Relaxed structures from a DFT study of CH3CCHC(CH2)O adsorbed on Mo(321)

They can include metastable forms and reference structures, such as a clean host or a free molecule. Learned potentials proposed many of the starting structures, and made any amorphous part.

A slab (C5H6Mo66O), relaxed in rev-vdW-DF2 with the first 30 atoms held:
78
Lattice="9.9571 0 0 -1.9914 11.1768 0 0 0 25" pbc="T T F"
Mo 0 0 6
Mo 7.966 1.863 6
Mo 5.974 3.726 6
Mo 3.983 5.588 6
Mo 1.991 7.451 6
Mo 0 9.314 6
Mo 2.987 0.532 6.841
Mo 0.996 2.395 6.841
Mo 8.961 4.258 6.841
Mo 6.97 6.121 6.841
Mo 4.978 7.983 6.841
Mo 2.987 9.846 6.841
Mo 5.974 1.065 7.683
Mo 3.983 2.927 7.683
Mo 1.991 4.79 7.683
Mo 0 6.653 7.683
Mo 7.966 8.516 7.683
Mo 5.974 10.379 7.683
Mo 8.961 1.597 8.525
Mo 6.97 3.46 8.525
Mo 4.978 5.322 8.525
Mo 2.987 7.185 8.525
Mo 0.996 9.048 8.525
Mo -0.996 10.911 8.525
Mo 3.983 0.266 9.366
Mo 1.991 2.129 9.366
Mo 0 3.992 9.366
Mo 7.966 5.854 9.366
Mo 5.974 7.717 9.366
Mo 3.983 9.58 9.366
Mo 6.991 0.79 10.216
Mo 5 2.652 10.211
Mo 3.007 4.513 10.218
Mo 1.017 6.382 10.212
Mo -0.973 8.248 10.221
Mo 6.987 10.111 10.222
Mo 0.026 10.631 11.034
Mo 0.039 1.3 11.051
Mo 8.015 3.167 11.071
Mo 6.011 5.033 11.065
Mo 4.012 6.902 11.076
Mo 2.03 8.77 11.084
Mo 3.01 1.84 11.907
Mo 1.03 3.698 11.899
Mo -0.958 5.568 11.892
Mo 6.997 7.419 11.9
Mo 5.016 9.3 11.908
Mo 3.033 11.17 11.924
Mo 7.991 9.829 12.743
Mo 8.042 0.526 12.776
Mo 6.039 2.378 12.77
Mo 4.007 4.223 12.776
Mo 2.011 6.108 12.769
Mo -0.004 7.963 12.75
Mo 8.967 2.962 13.478
Mo 6.933 4.812 13.485
Mo 4.939 6.671 13.492
Mo 2.967 8.501 13.545
Mo 1.05 1.082 13.563
Mo 0.992 10.348 13.55
Mo -0.03 5.315 14.209
Mo 7.923 7.133 14.212
Mo 5.972 9.029 14.209
Mo 4.011 10.902 14.245
Mo 4.086 1.674 14.278
Mo 1.981 3.453 14.285
C 2.144 1.67 15.515
C 1.579 9.269 15.535
C 2.168 0.191 15.626
C 1.468 10.694 15.732
O 4.597 0.29 15.844
H 0.721 8.661 15.841
H 2.547 8.821 15.854
H -0.663 10.854 16.127
H 1.371 3.542 16.446
C 1.608 2.462 16.694
H 0.658 2.051 17.075
H 2.347 2.509 17.511

A slab (C5H6Mo66O), relaxed in rev-vdW-DF2 with the first 30 atoms held:
78
Lattice="9.9571 0 0 -1.9914 11.1768 0 0 0 25" pbc="T T F"
Mo 0 0 6
Mo 7.966 1.863 6
Mo 5.974 3.726 6
Mo 3.983 5.588 6
Mo 1.991 7.451 6
Mo 0 9.314 6
Mo 2.987 0.532 6.841
Mo 0.996 2.395 6.841
Mo 8.961 4.258 6.841
Mo 6.97 6.121 6.841
Mo 4.978 7.983 6.841
Mo 2.987 9.846 6.841
Mo 5.974 1.065 7.683
Mo 3.983 2.927 7.683
Mo 1.991 4.79 7.683
Mo 0 6.653 7.683
Mo 7.966 8.516 7.683
Mo 5.974 10.379 7.683
Mo 8.961 1.597 8.525
Mo 6.97 3.46 8.525
Mo 4.978 5.322 8.525
Mo 2.987 7.185 8.525
Mo 0.996 9.048 8.525
Mo -0.996 10.911 8.525
Mo 3.983 0.266 9.366
Mo 1.991 2.129 9.366
Mo 0 3.992 9.366
Mo 7.966 5.854 9.366
Mo 5.974 7.717 9.366
Mo 3.983 9.58 9.366
Mo 6.989 0.793 10.218
Mo 5.001 2.656 10.191
Mo 3.02 4.522 10.205
Mo 1.01 6.382 10.206
Mo -0.978 8.252 10.218
Mo 6.976 10.11 10.226
Mo 0.046 1.304 11.066
Mo 8.014 3.174 11.074
Mo 6.031 5.015 11.081
Mo 4.031 6.902 11.06
Mo 2.029 8.759 11.063
Mo 0.034 10.627 11.07
Mo 3.029 1.852 11.899
Mo 1.044 3.706 11.898
Mo -0.965 5.581 11.912
Mo 7.001 7.4 11.912
Mo 4.997 9.298 11.926
Mo 2.994 11.173 11.875
Mo 3.971 4.258 12.714
Mo 2.002 6.117 12.74
Mo 7.998 0.534 12.836
Mo 5.988 2.392 12.753
Mo 0.008 8.005 12.774
Mo 7.969 9.793 12.773
Mo 1.008 1.031 13.51
Mo 9.034 3.014 13.478
Mo 4.949 6.686 13.466
Mo 2.933 8.478 13.474
Mo 0.969 10.405 13.482
Mo 6.914 4.709 13.615
Mo 2.021 3.472 14.196
Mo 0.007 5.345 14.228
Mo 7.949 7.163 14.223
Mo 4.127 1.681 14.339
Mo 5.984 9.042 14.274
Mo 3.854 10.866 14.274
C 8.853 1.285 14.954
C 6.031 2.809 14.966
C 7.526 0.683 15.238
H 9.674 0.701 15.443
H 8.851 2.318 15.437
C 6.352 1.541 15.633
H 6.216 5.006 15.553
O 5.44 10.552 15.726
C 5.766 3.994 15.883
H 4.701 4.251 16
H 6.123 1.454 16.709
H 6.229 3.837 16.873

A slab (C5H6Mo66O), relaxed in rev-vdW-DF2 with the first 30 atoms held:
78
Lattice="9.9571 0 0 -1.9914 11.1768 0 0 0 25" pbc="T T F"
Mo 0 0 6
Mo 7.966 1.863 6
Mo 5.974 3.726 6
Mo 3.983 5.588 6
Mo 1.991 7.451 6
Mo 0 9.314 6
Mo 2.987 0.532 6.841
Mo 0.996 2.395 6.841
Mo 8.961 4.258 6.841
Mo 6.97 6.121 6.841
Mo 4.978 7.983 6.841
Mo 2.987 9.846 6.841
Mo 5.974 1.065 7.683
Mo 3.983 2.927 7.683
Mo 1.991 4.79 7.683
Mo 0 6.653 7.683
Mo 7.966 8.516 7.683
Mo 5.974 10.379 7.683
Mo 8.961 1.597 8.525
Mo 6.97 3.46 8.525
Mo 4.978 5.322 8.525
Mo 2.987 7.185 8.525
Mo 0.996 9.048 8.525
Mo -0.996 10.911 8.525
Mo 3.983 0.266 9.366
Mo 1.991 2.129 9.366
Mo 0 3.992 9.366
Mo 7.966 5.854 9.366
Mo 5.974 7.717 9.366
Mo 3.983 9.58 9.366
Mo 6.987 0.796 10.216
Mo 4.997 2.655 10.223
Mo 3.006 4.515 10.218
Mo 1.019 6.371 10.211
Mo -0.974 8.247 10.21
Mo 6.992 10.111 10.213
Mo 7.996 3.167 11.045
Mo 0.036 1.313 11.053
Mo 6.023 5.032 11.076
Mo 4.029 6.895 11.069
Mo 2.035 8.76 11.057
Mo 0.028 10.64 11.079
Mo 3.016 1.856 11.913
Mo 1.029 3.694 11.931
Mo -0.962 5.562 11.895
Mo 7.019 7.437 11.896
Mo 5.025 9.292 11.898
Mo 3.024 11.164 11.908
Mo 7.998 0.527 12.745
Mo 5.999 2.374 12.763
Mo 4.041 4.237 12.784
Mo 2.008 6.106 12.77
Mo 0.037 7.962 12.752
Mo 7.999 9.862 12.781
Mo 0.989 10.355 13.446
Mo 8.927 2.916 13.516
Mo 6.983 4.846 13.486
Mo 4.951 6.689 13.491
Mo 2.96 8.52 13.484
Mo 0.982 1.05 13.629
Mo 7.97 7.174 14.209
Mo 5.951 9.031 14.215
Mo 3.969 10.879 14.191
Mo 3.918 1.575 14.284
Mo 2.099 3.515 14.288
Mo 0.016 5.403 14.262
C 2.067 1.651 15.584
C -0.109 2.876 15.843
C 8.445 2.976 15.85
O 0.638 4.036 15.803
C 0.644 1.633 15.855
H 7.875 2.062 16.03
H 7.998 3.903 16.218
H 3.959 0.601 16.254
H 0.212 0.809 16.443
C 2.921 0.892 16.595
H 0.458 11.112 16.88
H 3.074 1.51 17.494

A slab (C5H6Mo66O), relaxed in rev-vdW-DF2 with the first 30 atoms held:
78
Lattice="9.9571 0 0 -1.9914 11.1768 0 0 0 25" pbc="T T F"
Mo 0 0 6
Mo 7.966 1.863 6
Mo 5.974 3.726 6
Mo 3.983 5.588 6
Mo 1.991 7.451 6
Mo 0 9.314 6
Mo 2.987 0.532 6.841
Mo 0.996 2.395 6.841
Mo 8.961 4.258 6.841
Mo 6.97 6.121 6.841
Mo 4.978 7.983 6.841
Mo 2.987 9.846 6.841
Mo 5.974 1.065 7.683
Mo 3.983 2.927 7.683
Mo 1.991 4.79 7.683
Mo 0 6.653 7.683
Mo 7.966 8.516 7.683
Mo 5.974 10.379 7.683
Mo 8.961 1.597 8.525
Mo 6.97 3.46 8.525
Mo 4.978 5.322 8.525
Mo 2.987 7.185 8.525
Mo 0.996 9.048 8.525
Mo -0.996 10.911 8.525
Mo 3.983 0.266 9.366
Mo 1.991 2.129 9.366
Mo 0 3.992 9.366
Mo 7.966 5.854 9.366
Mo 5.974 7.717 9.366
Mo 3.983 9.58 9.366
Mo 6.988 0.785 10.202
Mo 5.001 2.656 10.22
Mo 3.008 4.521 10.205
Mo 1.01 6.386 10.215
Mo -0.983 8.25 10.207
Mo 6.987 10.113 10.225
Mo 0.046 1.322 11.077
Mo 8.007 3.162 11.07
Mo 6.02 5.029 11.064
Mo 4.017 6.895 11.058
Mo 2.016 8.763 11.057
Mo 0.037 10.64 11.085
Mo 3.036 1.852 11.905
Mo 1.034 3.691 11.919
Mo -0.959 5.587 11.897
Mo 7.002 7.428 11.902
Mo 4.973 9.306 11.86
Mo 3.023 11.17 11.887
Mo 7.98 9.823 12.742
Mo 7.939 0.521 12.821
Mo 5.981 2.362 12.758
Mo 3.999 4.243 12.761
Mo 1.997 6.103 12.752
Mo 0.001 7.992 12.779
Mo 8.943 2.993 13.517
Mo 6.941 4.838 13.467
Mo 4.918 6.643 13.479
Mo 2.995 8.541 13.467
Mo 1.055 10.395 13.468
Mo 0.961 1.07 13.615
Mo 3.987 1.571 14.219
Mo 1.988 3.463 14.229
Mo 0.01 5.352 14.221
Mo 7.939 7.165 14.267
Mo 5.928 8.907 14.284
Mo 4 10.883 14.361
C 8.888 1.23 14.741
C 7.495 11.084 14.934
H -1.304 11.048 15.21
H 8.294 3.102 15.764
C 6.802 10.125 15.786
O 5.435 10.268 15.923
C 8.46 2.014 15.974
H -1.526 8.744 16.145
C 7.325 8.804 16.122
H 7.494 1.653 16.366
H 9.233 1.961 16.76
H 6.844 8.315 16.975
